Relaxed point defects in ZnTiO3 (R-3)

Each is one defect in a periodic cell, named by the atoms that it adds and removes. Nearby atoms may have rearranged, and its site needn't be the most stable one. Unless it was free, the lattice is the bulk crystal's, which may come from another functional.

One interstitial H atom (HO48Ti16Zn16, charge +1), loosely relaxed in r2SCAN:
81
Lattice="-5.0711 -8.7833 0 -10.1421 0 0 -5.0711 -2.9278 -9.2494" pbc="T T T"
Ti -15.2 -8.751 -8.975
Ti -12.658 -4.412 -8.974
Ti -7.58 -4.384 -8.969
Ti -10.122 -8.789 -8.942
O -14.158 -10.088 -8.151
O -9.271 -4.557 -8.158
O -6.893 -2.846 -8.151
O -9.127 -10.169 -8.118
O -16.868 -8.958 -8.132
O -11.795 -8.935 -8.14
O -14.503 -7.229 -8.142
O -9.413 -7.244 -8.149
O -11.682 -5.782 -8.142
O -6.608 -5.767 -8.15
O -14.342 -4.556 -8.149
O -11.914 -2.924 -8.05
Zn -9.974 -2.851 -7.429
Zn -12.681 -7.321 -7.3
Zn -7.582 -7.325 -7.308
Zn -5.061 -2.94 -7.313
Zn -12.656 -10.224 -6.553
Zn -10.121 -5.915 -6.589
Zn -15.233 -5.836 -6.557
H -11.585 -3.925 -6.593
Zn -17.759 -10.248 -6.523
O -11.106 -4.285 -5.801
O -8.633 -3.007 -5.757
O -15.918 -10.327 -5.709
O -10.848 -10.314 -5.701
O -13.538 -8.622 -5.701
O -8.468 -8.616 -5.709
O -16.206 -7.399 -5.72
O -11.144 -7.407 -5.71
O -13.423 -5.935 -5.677
O -8.316 -5.936 -5.731
O -5.956 -4.211 -5.72
O -13.673 -3.034 -5.691
Ti -15.233 -8.761 -4.9
Ti -10.138 -8.754 -4.883
Ti -7.653 -4.391 -4.921
Ti -12.863 -4.426 -4.731
Ti -5.151 -2.879 -4.352
Ti -12.687 -7.347 -4.326
Ti -7.611 -7.317 -4.331
Ti -10.166 -2.882 -4.343
O -9.215 -4.311 -3.588
O -11.701 -8.697 -3.501
O -6.635 -8.694 -3.52
O -14.373 -7.499 -3.504
O -9.302 -7.477 -3.521
O -11.998 -5.784 -3.5
O -6.932 -5.766 -3.527
O -4.166 -4.309 -3.493
O -11.844 -3.105 -3.523
O -6.805 -3.084 -3.521
O -9.46 -1.399 -3.507
O -4.39 -1.388 -3.516
Zn -5.107 -5.885 -2.656
Zn -10.142 -5.845 -2.684
Zn -7.615 -1.453 -2.666
Zn -2.544 -1.467 -2.686
Zn -15.191 -8.782 -1.913
Zn -10.133 -8.778 -1.922
Zn -7.584 -4.382 -1.936
Zn -12.647 -4.395 -1.847
O -13.35 -8.859 -1.057
O -8.294 -8.844 -1.088
O -10.972 -7.168 -1.061
O -5.89 -7.148 -1.091
O -13.622 -5.956 -1.076
O -8.57 -5.928 -1.118
O -10.811 -4.465 -1.089
O -5.746 -4.476 -1.086
O -8.443 -2.766 -1.098
O -3.369 -2.762 -1.107
O -6.04 -1.555 -1.093
O -11.111 -1.546 -1.096
Ti -7.589 -7.296 -0.295
Ti -10.123 -2.908 -0.271
Ti -5.052 -2.929 -0.288
Ti -12.657 -7.309 -0.247

One interstitial H atom (HO48Ti16Zn16, charge -1), loosely relaxed in r2SCAN:
81
Lattice="-5.0711 -8.7833 0 -10.1421 0 0 -5.0711 -2.9278 -9.2494" pbc="T T T"
Ti -15.211 -8.788 -8.967
Ti -12.663 -4.399 -8.95
Ti -10.145 -8.777 -8.948
Ti -7.612 -4.406 -8.949
O -16.896 -8.939 -8.152
O -14.507 -7.253 -8.15
O -9.43 -7.228 -8.216
O -11.687 -5.792 -8.214
O -9.312 -4.554 -8.219
O -14.236 -10.167 -8.147
O -9.167 -10.167 -8.128
O -11.824 -8.967 -8.118
O -6.606 -5.761 -8.117
O -14.36 -4.547 -8.131
O -6.897 -2.861 -8.132
O -11.995 -2.847 -8.121
Zn -12.667 -7.318 -7.329
Zn -7.619 -7.316 -7.331
Zn -10.143 -2.945 -7.332
Zn -5.07 -2.932 -7.222
Zn -10.142 -5.856 -6.655
Zn -17.757 -10.253 -6.548
Zn -12.663 -10.255 -6.546
Zn -15.21 -5.843 -6.544
O -8.458 -8.604 -5.758
O -13.357 -5.941 -5.757
O -8.605 -3.027 -5.761
O -15.917 -10.318 -5.727
O -10.852 -10.342 -5.66
O -13.529 -8.632 -5.725
O -16.188 -7.404 -5.73
O -11.115 -7.403 -5.75
O -8.314 -5.926 -5.748
O -10.993 -4.24 -5.747
O -5.901 -4.233 -5.661
O -13.666 -2.996 -5.664
Ti -15.213 -8.783 -4.91
Ti -10.139 -8.792 -4.928
Ti -12.69 -4.388 -4.926
Ti -7.6 -4.383 -4.927
Ti -12.664 -7.32 -4.364
Ti -7.613 -7.314 -4.366
Ti -10.145 -2.945 -4.365
Ti -5.07 -2.932 -4.103
O -11.689 -8.688 -3.538
O -6.623 -8.686 -3.534
O -14.35 -7.49 -3.536
O -9.286 -7.459 -3.54
O -11.957 -5.798 -3.537
O -6.917 -5.786 -3.541
O -4.034 -4.423 -3.546
O -9.181 -4.317 -3.537
O -11.818 -3.099 -3.54
O -6.881 -3.08 -3.547
O -9.454 -1.397 -3.537
O -4.298 -1.288 -3.549
Zn -10.14 -5.86 -2.691
Zn -5.095 -5.893 -2.673
Zn -2.496 -1.469 -2.673
Zn -7.627 -1.428 -2.677
H -5.07 -2.929 -2.314
Zn -10.117 -8.749 -1.955
Zn -12.657 -4.433 -1.95
Zn -7.645 -4.391 -1.954
Zn -15.213 -8.784 -1.938
O -8.293 -8.857 -1.087
O -13.397 -8.845 -1.09
O -11.003 -7.153 -1.092
O -5.925 -7.183 -1.089
O -13.665 -5.955 -1.089
O -8.589 -5.956 -1.094
O -5.843 -4.571 -1.079
O -10.829 -4.463 -1.092
O -8.464 -2.76 -1.088
O -3.26 -2.78 -1.081
O -11.102 -1.543 -1.091
O -6.107 -1.436 -1.082
Ti -5.07 -2.928 -0.524
Ti -12.688 -7.322 -0.264
Ti -7.598 -7.328 -0.263
Ti -10.137 -2.916 -0.263

One interstitial H atom (HO114Ti38Zn38, atomic moments summing to 0.7 μB), relaxed in r2SCAN:
191
Lattice="7.6066 10.2472 4.6247 12.6776 -1.4639 -4.6247 -5.0711 11.7111 -4.6247" pbc="T T T"
O 8.464 8.619 -8.147
O 5.775 10.324 -8.145
O 8.591 11.802 -8.149
Zn 7.611 10.246 -7.314
Zn 7.607 7.316 -6.558
Zn 5.069 11.711 -6.559
Zn 10.147 11.708 -6.56
O 9.286 4.552 -5.726
O 6.623 5.766 -5.722
O 11.69 5.764 -5.73
O 4.368 7.246 -5.725
O 9.441 7.243 -5.721
O 1.682 8.944 -5.724
O 6.753 8.944 -5.723
O 11.825 8.945 -5.722
O 4.088 10.156 -5.724
O 9.16 10.157 -5.723
O 1.833 11.636 -5.724
O 6.906 11.637 -5.723
O 11.979 11.638 -5.722
O 4.216 13.335 -5.721
O 9.293 13.33 -5.723
O 6.621 14.545 -5.725
O 11.693 14.548 -5.721
O 9.41 16.001 -5.706
Ti 7.604 4.391 -4.906
Ti 12.672 4.388 -4.915
Ti 0.001 8.784 -4.905
Ti 5.07 8.782 -4.905
Ti 10.142 8.782 -4.905
Ti 2.533 13.173 -4.906
Ti 7.609 13.174 -4.905
Ti 12.679 13.175 -4.903
Ti 10.143 17.567 -4.933
Ti 12.677 1.463 -4.345
Ti 5.069 5.856 -4.344
Ti 10.142 5.851 -4.345
Ti -2.533 10.246 -4.342
Ti 2.535 10.246 -4.344
Ti 7.605 10.246 -4.343
Ti 12.678 10.248 -4.345
Ti 5.072 14.638 -4.344
Ti 10.142 14.635 -4.334
Ti 12.683 19.032 -4.333
O 8.588 0.086 -3.526
O 10.996 1.298 -3.526
O 8.304 3 -3.525
O 13.373 3.004 -3.527
O 6.051 4.481 -3.527
O 11.116 4.469 -3.526
O 3.386 5.696 -3.524
O 8.46 5.691 -3.527
O 13.491 5.704 -3.543
O 0.702 7.394 -3.524
O 5.77 7.393 -3.524
O 10.837 7.392 -3.524
O -1.551 8.872 -3.524
O 3.516 8.872 -3.524
O 8.587 8.871 -3.525
O 13.664 8.874 -3.527
O 0.853 10.084 -3.523
O 5.923 10.084 -3.526
O 10.996 10.083 -3.526
O -1.835 11.785 -3.525
O 3.235 11.784 -3.527
O 8.305 11.783 -3.523
O 13.377 11.785 -3.526
O 0.98 13.264 -3.526
O 6.054 13.262 -3.526
O 11.126 13.26 -3.52
O -1.681 14.474 -3.525
O 3.389 14.475 -3.527
O 8.459 14.471 -3.518
O 13.532 14.477 -3.525
O 5.772 16.177 -3.525
O 10.847 16.178 -3.534
O 15.916 16.178 -3.525
O 8.589 17.653 -3.535
O 13.667 17.658 -3.517
O 10.995 18.868 -3.535
Zn 5.073 2.926 -2.693
Zn 10.135 2.916 -2.688
Zn 15.203 2.914 -2.682
Zn -2.534 7.321 -2.687
Zn 2.534 7.322 -2.675
Zn 7.607 7.317 -2.69
Zn 12.666 7.335 -2.683
Zn -0.003 11.712 -2.689
Zn 5.07 11.711 -2.69
Zn 10.142 11.71 -2.686
Zn 15.211 11.719 -2.691
Zn 2.541 16.101 -2.691
Zn 7.61 16.102 -2.69
Zn 12.682 16.106 -2.689
Zn 10.144 20.49 -2.688
H 15.213 5.855 -2.312
Zn 5.069 0.003 -1.937
Zn 2.53 4.392 -1.935
Zn 7.605 4.389 -1.938
Zn 12.655 4.392 -1.941
Zn 0 8.78 -1.932
Zn 5.069 8.782 -1.935
Zn 10.137 8.785 -1.937
Zn 15.226 8.801 -1.943
Zn 2.537 13.179 -1.939
Zn 7.605 13.176 -1.934
Zn 12.677 13.174 -1.934
Zn 17.744 13.172 -1.941
Zn 0.012 17.549 -1.942
Zn 5.072 17.573 -1.936
Zn 10.14 17.568 -1.948
O 4.219 1.628 -1.099
O 1.552 2.838 -1.098
O 6.624 2.836 -1.102
O -0.706 4.314 -1.104
O 4.371 4.313 -1.109
O 9.443 4.317 -1.1
O 1.682 6.018 -1.089
O 6.758 6.016 -1.104
O 11.824 6.023 -1.096
O 16.937 6.004 -1.08
O 4.089 7.232 -1.091
O 9.16 7.23 -1.099
O 14.223 7.271 -1.083
O 1.833 8.709 -1.088
O 6.906 8.709 -1.099
O 11.969 8.711 -1.099
O 17.055 8.706 -1.097
O 4.22 10.414 -1.106
O 9.288 10.411 -1.098
O 14.359 10.413 -1.101
O 1.552 11.627 -1.105
O 6.623 11.623 -1.099
O 11.696 11.621 -1.097
O 16.765 11.619 -1.101
O 4.373 13.104 -1.101
O 9.441 13.102 -1.098
O 14.512 13.1 -1.099
O 1.683 14.804 -1.099
O 6.755 14.803 -1.099
O 11.823 14.803 -1.101
O 4.092 16.017 -1.101
O 9.162 16.016 -1.1
O 1.842 17.493 -1.101
O 6.909 17.495 -1.102
O 4.219 19.195 -1.097
O 6.627 20.406 -1.098
Ti 2.537 1.465 -0.28
Ti 5.073 5.852 -0.292
Ti 10.141 5.856 -0.28
Ti 7.606 10.248 -0.28
Ti 12.677 10.244 -0.279
Ti 17.749 10.247 -0.28
Ti 2.537 10.252 -0.291
Ti 5.073 14.641 -0.283
Ti 10.141 14.64 -0.281
Ti 2.536 19.033 -0.279
Ti 5.072 2.93 0.279
Ti 2.535 7.319 0.308
Ti 7.608 7.318 0.279
Ti 12.677 7.321 0.29
Ti 5.069 11.711 0.28
Ti 10.142 11.713 0.282
Ti 15.213 11.709 0.28
Ti 2.537 16.105 0.28
Ti 7.607 16.106 0.279
O 5.78 4.464 1.098
O 3.527 5.905 1.081
O 8.59 5.945 1.099
O 5.926 7.149 1.095
O 10.992 7.158 1.102
O 3.268 8.885 1.082
O 8.306 8.857 1.101
O 13.376 8.86 1.107
O 6.056 10.339 1.102
O 11.123 10.338 1.1
O 13.53 11.547 1.097
O 3.385 11.558 1.097
O 8.46 11.551 1.099
O 5.771 13.249 1.096
O 10.842 13.251 1.099
O 3.519 14.73 1.097
O 8.588 14.732 1.099
O 5.925 15.942 1.097
Zn 5.094 8.777 1.944
Zn 10.144 8.784 1.938
Zn 7.607 13.179 1.935
Zn 7.613 10.254 2.692
O 6.633 8.702 3.528
O 9.446 10.173 3.527
O 6.753 11.876 3.526

One interstitial C atom (CO48Ti16Zn16, charge +2), loosely relaxed in r2SCAN:
81
Lattice="-5.0711 -8.7833 0 -10.1421 0 0 -5.0711 -2.9278 -9.2494" pbc="T T T"
Ti -12.782 -4.16 -9.076
Ti -15.16 -8.703 -9
Ti -10.147 -8.721 -8.955
Ti -7.545 -4.291 -8.977
O -9.249 -4.416 -8.273
O -14.171 -10.057 -8.152
O -16.85 -8.891 -8.174
O -9.344 -7.185 -8.175
O -6.58 -5.695 -8.16
O -14.371 -4.46 -8.159
O -11.966 -2.735 -8.187
O -9.134 -10.071 -8.125
O -11.802 -8.868 -8.133
O -14.492 -7.176 -8.145
O -6.882 -2.772 -8.131
O -11.752 -5.478 -7.885
Zn -7.449 -7.288 -7.358
Zn -10.091 -2.791 -7.423
Zn -5.054 -2.848 -7.305
Zn -12.781 -7.431 -7.183
C -11.084 -5.213 -6.791
Zn -15.226 -5.809 -6.555
Zn -17.779 -10.268 -6.525
Zn -12.681 -10.295 -6.53
Zn -9.814 -6.525 -6.331
O -11.353 -4.161 -6.095
O -8.68 -3.08 -5.761
O -15.929 -10.354 -5.722
O -10.89 -10.378 -5.652
O -13.539 -8.7 -5.669
O -8.488 -8.64 -5.68
O -16.16 -7.431 -5.727
O -13.409 -5.988 -5.692
O -8.122 -6.015 -5.711
O -5.968 -4.242 -5.686
O -13.757 -3.019 -5.682
O -11.226 -7.667 -5.645
Ti -15.236 -8.784 -4.905
Ti -7.653 -4.413 -4.88
Ti -10.114 -8.883 -4.767
Ti -12.908 -4.431 -4.78
Ti -10.138 -2.886 -4.352
Ti -12.669 -7.402 -4.265
Ti -7.577 -7.339 -4.285
Ti -5.176 -2.939 -4.346
O -11.973 -5.801 -3.565
O -9.24 -4.362 -3.618
O -11.857 -3.153 -3.603
O -6.608 -8.741 -3.512
O -14.382 -7.53 -3.503
O -9.288 -7.492 -3.516
O -6.927 -5.795 -3.468
O -4.166 -4.353 -3.511
O -6.835 -3.136 -3.497
O -9.448 -1.454 -3.495
O -4.404 -1.454 -3.463
O -11.691 -8.724 -3.377
Zn -10.145 -5.865 -2.691
Zn -7.611 -1.499 -2.678
Zn -2.527 -1.498 -2.711
Zn -5.093 -5.893 -2.645
Zn -15.242 -8.735 -1.937
Zn -12.611 -4.367 -1.909
Zn -7.564 -4.347 -1.886
Zn -10.142 -8.762 -1.834
O -3.345 -2.727 -1.154
O -8.262 -8.778 -1.109
O -13.414 -8.743 -1.083
O -10.97 -7.082 -1.102
O -5.89 -7.084 -1.078
O -13.653 -5.861 -1.123
O -8.569 -5.878 -1.108
O -10.799 -4.402 -1.104
O -8.419 -2.704 -1.063
O -11.111 -1.511 -1.124
O -5.773 -4.37 -1.007
O -6.068 -1.527 -1.029
Ti -12.648 -7.164 -0.263
Ti -7.59 -7.245 -0.283
Ti -10.129 -2.863 -0.273
Ti -4.947 -2.846 -0.285

One interstitial C atom (CO48Ti16Zn16, charge +4), loosely relaxed in r2SCAN:
81
Lattice="-5.0711 -8.7833 0 -10.1421 0 0 -5.0711 -2.9278 -9.2494" pbc="T T T"
Ti -15.241 -8.812 -8.914
Ti -10.099 -8.795 -8.915
Ti -12.685 -4.357 -8.911
O -11.852 -8.919 -8.16
O -14.481 -7.231 -8.154
O -11.699 -5.81 -8.157
O -14.218 -10.151 -8.104
O -9.143 -10.158 -8.093
O -16.899 -8.958 -8.093
O -9.451 -7.242 -8.107
O -6.688 -5.65 -8.132
O -14.358 -4.565 -8.105
O -9.153 -4.556 -8.138
O -6.971 -2.97 -8.136
O -11.984 -2.845 -8.091
Zn -7.589 -7.327 -7.407
Zn -10.151 -2.942 -7.417
Zn -5.075 -2.91 -7.411
Zn -12.68 -7.322 -7.174
Zn -17.747 -10.251 -6.554
Ti -7.607 -4.396 -6.605
Zn -12.721 -10.13 -6.512
Zn -10.223 -5.958 -6.51
Zn -15.089 -5.883 -6.507
O -8.312 -5.929 -5.859
O -5.927 -4.241 -5.854
O -8.584 -3.016 -5.862
O -10.897 -10.367 -5.721
O -15.92 -10.298 -5.657
O -13.558 -8.563 -5.661
O -8.482 -8.642 -5.659
O -11.168 -7.465 -5.662
O -16.207 -7.342 -5.716
O -13.311 -5.941 -5.66
O -10.93 -4.264 -5.717
O -13.635 -3.029 -5.662
Ti -10.217 -8.861 -4.863
Ti -15.24 -8.685 -4.86
Ti -12.578 -4.42 -4.864
Ti -7.72 -7.345 -4.454
Ti -5.001 -3.027 -4.46
Ti -10.1 -2.827 -4.464
Ti -12.678 -7.328 -4.245
O -11.714 -8.753 -3.464
O -6.671 -8.61 -3.54
O -9.312 -7.464 -3.536
O -14.4 -7.447 -3.467
O -11.928 -5.776 -3.468
O -7.025 -5.557 -3.493
C -7.609 -4.397 -3.504
O -8.904 -4.324 -3.491
O -4.098 -4.336 -3.536
O -6.895 -3.311 -3.482
O -11.723 -3.105 -3.543
O -4.436 -1.479 -3.546
O -9.412 -1.39 -3.539
Zn -2.541 -1.474 -2.978
Zn -10.088 -5.863 -2.607
Zn -5.095 -5.808 -2.608
Zn -7.641 -1.517 -2.603
Zn -10.197 -8.784 -1.932
Zn -15.179 -8.731 -1.931
Zn -12.645 -4.438 -1.934
O -8.332 -8.824 -1.165
O -3.394 -2.8 -1.173
O -11.078 -1.542 -1.17
O -5.936 -7.15 -1.059
O -8.613 -5.984 -1.067
O -10.827 -4.457 -1.058
O -5.71 -4.466 -1.065
O -8.481 -2.722 -1.061
O -6.048 -1.566 -1.058
O -13.376 -8.863 -1.037
O -10.985 -7.157 -1.04
O -13.658 -5.939 -1.044
Zn -7.597 -4.391 -0.833
Ti -12.676 -7.317 -0.259
Ti -7.603 -7.332 -0.225
Ti -10.159 -2.922 -0.223
Ti -5.049 -2.909 -0.226
Ti -2.528 -1.459 -0.137

One interstitial C atom (CO48Ti16Zn16), loosely relaxed in r2SCAN:
81
Lattice="-5.0711 -8.7833 0 -10.1421 0 0 -5.0711 -2.9278 -9.2494" pbc="T T T"
Ti -15.229 -8.79 -8.958
Ti -10.108 -8.83 -8.989
Ti -7.627 -4.394 -8.965
Ti -12.713 -4.368 -8.919
O -9.488 -7.223 -8.285
O -16.922 -8.938 -8.154
O -11.839 -8.901 -8.239
O -11.715 -5.79 -8.239
O -9.313 -4.504 -8.198
O -14.242 -10.168 -8.144
O -9.216 -10.131 -8.113
O -14.533 -7.258 -8.15
O -6.638 -5.752 -8.101
O -14.406 -4.539 -8.081
O -12.056 -2.802 -8.074
O -6.901 -2.831 -8.145
Zn -12.683 -7.333 -7.352
Zn -7.665 -7.323 -7.379
Zn -10.172 -2.932 -7.326
Zn -5.085 -2.931 -7.216
Zn -10.17 -5.892 -6.68
Zn -12.668 -10.297 -6.555
Zn -17.721 -10.267 -6.524
Zn -15.205 -5.857 -6.518
O -13.5 -8.665 -5.765
O -8.439 -8.631 -5.773
O -11.088 -7.459 -5.783
O -13.317 -5.979 -5.794
O -8.317 -5.969 -5.806
O -10.916 -4.267 -5.754
O -15.869 -10.361 -5.726
O -10.853 -10.384 -5.692
O -16.16 -7.443 -5.723
O -13.614 -3.042 -5.695
O -8.523 -3.044 -5.668
O -5.907 -4.26 -5.579
Ti -10.13 -8.853 -4.935
Ti -15.156 -8.805 -4.923
Ti -7.64 -4.527 -4.929
Ti -12.634 -4.433 -4.945
Ti -7.582 -7.417 -4.375
Ti -12.609 -7.344 -4.409
Ti -10.11 -2.95 -4.369
Ti -4.953 -3.015 -4.221
O -11.651 -8.707 -3.555
O -14.299 -7.556 -3.566
O -9.262 -7.517 -3.554
O -11.885 -5.853 -3.582
O -6.919 -5.841 -3.598
O -14.045 -4.546 -3.588
O -4.277 -1.358 -3.575
O -6.596 -8.737 -3.522
O -9.122 -4.354 -3.523
O -11.778 -3.134 -3.546
O -9.431 -1.421 -3.527
O -6.74 -2.977 -3.15
Zn -5.063 -5.989 -2.793
Zn -10.138 -5.928 -2.72
Zn -2.498 -1.523 -2.676
Zn -7.682 -1.273 -2.578
C -5.645 -3.305 -2.34
Zn -10.097 -8.75 -1.975
Zn -12.667 -4.424 -1.962
Zn -15.271 -8.79 -1.929
Zn -7.927 -4.403 -1.874
O -5.893 -4.428 -1.512
O -8.29 -8.851 -1.095
O -13.478 -8.818 -1.051
O -11.031 -7.151 -1.1
O -5.937 -7.122 -1.14
O -8.661 -6.006 -1.11
O -13.681 -5.949 -1.094
O -10.845 -4.457 -1.087
O -3.307 -2.764 -1.083
O -11.133 -1.543 -1.082
O -8.51 -2.725 -1.03
O -6.147 -1.269 -0.972
Ti -5.108 -2.809 -0.434
Ti -12.674 -7.314 -0.264
Ti -7.599 -7.327 -0.261
Ti -10.193 -2.916 -0.225

One interstitial C atom (CO48Ti16Zn16, charge +1, atomic moments summing to 0.8 μB), loosely relaxed in r2SCAN:
81
Lattice="-5.0711 -8.7833 0 -10.1421 0 0 -5.0711 -2.9278 -9.2494" pbc="T T T"
Ti -10.103 -8.857 -8.961
Ti -15.232 -8.795 -8.956
Ti -7.582 -4.371 -8.966
Ti -12.715 -4.376 -8.914
O -9.492 -7.217 -8.297
O -16.928 -8.939 -8.162
O -11.836 -8.909 -8.22
O -14.525 -7.26 -8.161
O -11.702 -5.78 -8.219
O -9.301 -4.507 -8.21
O -14.241 -10.167 -8.146
O -9.205 -10.152 -8.098
O -6.628 -5.75 -8.107
O -14.39 -4.55 -8.073
O -12.038 -2.809 -8.1
O -6.894 -2.822 -8.136
Zn -12.682 -7.329 -7.355
Zn -7.661 -7.321 -7.381
Zn -10.163 -2.93 -7.321
Zn -5.085 -2.947 -7.228
Zn -10.175 -5.898 -6.652
Zn -17.719 -10.271 -6.536
Zn -12.652 -10.295 -6.54
Zn -15.208 -5.856 -6.513
O -13.498 -8.669 -5.758
O -8.434 -8.63 -5.776
O -11.094 -7.462 -5.778
O -13.326 -5.986 -5.781
O -8.314 -5.971 -5.819
O -10.934 -4.269 -5.761
O -15.877 -10.367 -5.726
O -10.826 -10.387 -5.678
O -16.158 -7.446 -5.723
O -13.604 -3.041 -5.671
O -8.529 -3.048 -5.68
O -5.905 -4.244 -5.595
Ti -15.162 -8.814 -4.925
Ti -10.116 -8.825 -4.933
Ti -12.616 -4.466 -4.93
Ti -7.638 -4.53 -4.944
Ti -12.626 -7.371 -4.405
Ti -7.572 -7.413 -4.373
Ti -10.113 -2.95 -4.367
Ti -4.906 -2.967 -4.274
O -14.303 -7.572 -3.554
O -9.264 -7.515 -3.562
O -11.919 -5.851 -3.58
O -6.908 -5.836 -3.6
O -3.951 -4.51 -3.578
O -4.264 -1.354 -3.567
O -11.65 -8.718 -3.547
O -6.588 -8.733 -3.517
O -9.134 -4.373 -3.542
O -11.778 -3.146 -3.538
O -9.429 -1.433 -3.528
O -6.731 -3.022 -3.202
Zn -5.062 -5.998 -2.801
Zn -10.165 -5.941 -2.733
Zn -2.474 -1.521 -2.677
Zn -7.694 -1.268 -2.58
C -5.721 -3.325 -2.354
Zn -10.082 -8.753 -1.971
Zn -12.673 -4.424 -1.953
Zn -15.271 -8.768 -1.916
Zn -8.008 -4.403 -1.88
O -5.993 -4.321 -1.481
O -13.466 -8.824 -1.051
O -8.274 -8.847 -1.094
O -11.032 -7.158 -1.113
O -5.935 -7.079 -1.135
O -8.675 -6.018 -1.113
O -13.702 -5.943 -1.095
O -10.842 -4.457 -1.092
O -3.303 -2.759 -1.084
O -11.125 -1.532 -1.072
O -8.51 -2.705 -1.049
O -6.12 -1.328 -1.004
Ti -5.046 -2.775 -0.365
Ti -12.668 -7.312 -0.278
Ti -7.613 -7.313 -0.259
Ti -10.186 -2.928 -0.227

One interstitial C atom (CO48Ti16Zn16, charge +3, atomic moments summing to 0.9 μB), loosely relaxed in r2SCAN:
81
Lattice="-5.0711 -8.7833 0 -10.1421 0 0 -5.0711 -2.9278 -9.2494" pbc="T T T"
Ti -15.23 -8.808 -8.918
Ti -10.113 -8.79 -8.919
Ti -12.686 -4.37 -8.917
O -11.851 -8.903 -8.162
O -14.467 -7.243 -8.158
O -11.714 -5.815 -8.16
O -14.221 -10.154 -8.106
O -9.146 -10.155 -8.097
O -16.896 -8.961 -8.097
O -9.45 -7.243 -8.112
O -6.643 -5.705 -8.122
O -14.358 -4.566 -8.109
O -9.217 -4.572 -8.125
O -6.952 -2.905 -8.123
O -11.989 -2.848 -8.097
Zn -7.595 -7.343 -7.392
Zn -10.164 -2.931 -7.399
Zn -5.058 -2.91 -7.395
Zn -12.678 -7.322 -7.171
Ti -7.606 -4.395 -6.685
Zn -17.748 -10.25 -6.557
Zn -12.725 -10.137 -6.509
Zn -10.216 -5.957 -6.511
Zn -15.09 -5.875 -6.508
O -8.308 -5.952 -5.854
O -5.908 -4.223 -5.857
O -8.611 -3.009 -5.86
O -10.897 -10.358 -5.719
O -15.927 -10.289 -5.658
O -8.483 -8.652 -5.66
O -13.559 -8.566 -5.654
O -11.163 -7.464 -5.657
O -16.198 -7.345 -5.717
O -13.312 -5.938 -5.655
O -10.937 -4.267 -5.719
O -13.624 -3.025 -5.665
Ti -10.21 -8.866 -4.851
Ti -12.573 -4.41 -4.853
Ti -15.249 -8.685 -4.849
Ti -7.729 -7.328 -4.474
Ti -5.006 -3.039 -4.476
Ti -10.082 -2.822 -4.478
Ti -12.675 -7.326 -4.25
O -11.715 -8.752 -3.463
O -6.67 -8.608 -3.541
O -9.312 -7.461 -3.538
O -14.397 -7.441 -3.467
O -11.923 -5.777 -3.467
O -7.023 -5.553 -3.5
C -7.607 -4.394 -3.523
O -8.903 -4.32 -3.499
O -4.099 -4.338 -3.538
O -6.895 -3.308 -3.5
O -11.722 -3.104 -3.545
O -4.431 -1.479 -3.548
O -9.407 -1.39 -3.539
Zn -2.537 -1.472 -2.913
Zn -10.082 -5.862 -2.601
Zn -5.097 -5.804 -2.601
Zn -7.639 -1.518 -2.597
Zn -10.188 -8.792 -1.93
Zn -15.195 -8.735 -1.933
Zn -12.643 -4.43 -1.932
O -8.334 -8.828 -1.164
O -3.394 -2.803 -1.172
O -11.079 -1.539 -1.167
O -5.933 -7.139 -1.07
O -8.615 -5.987 -1.068
O -10.82 -4.467 -1.07
O -5.717 -4.466 -1.067
O -8.48 -2.724 -1.065
O -6.06 -1.567 -1.07
O -13.386 -8.858 -1.042
O -10.988 -7.166 -1.044
O -13.653 -5.936 -1.047
Zn -7.604 -4.395 -0.822
Ti -12.678 -7.318 -0.263
Ti -7.601 -7.358 -0.231
Ti -10.179 -2.913 -0.233
Ti -5.035 -2.9 -0.235
Ti -2.53 -1.465 -0.05
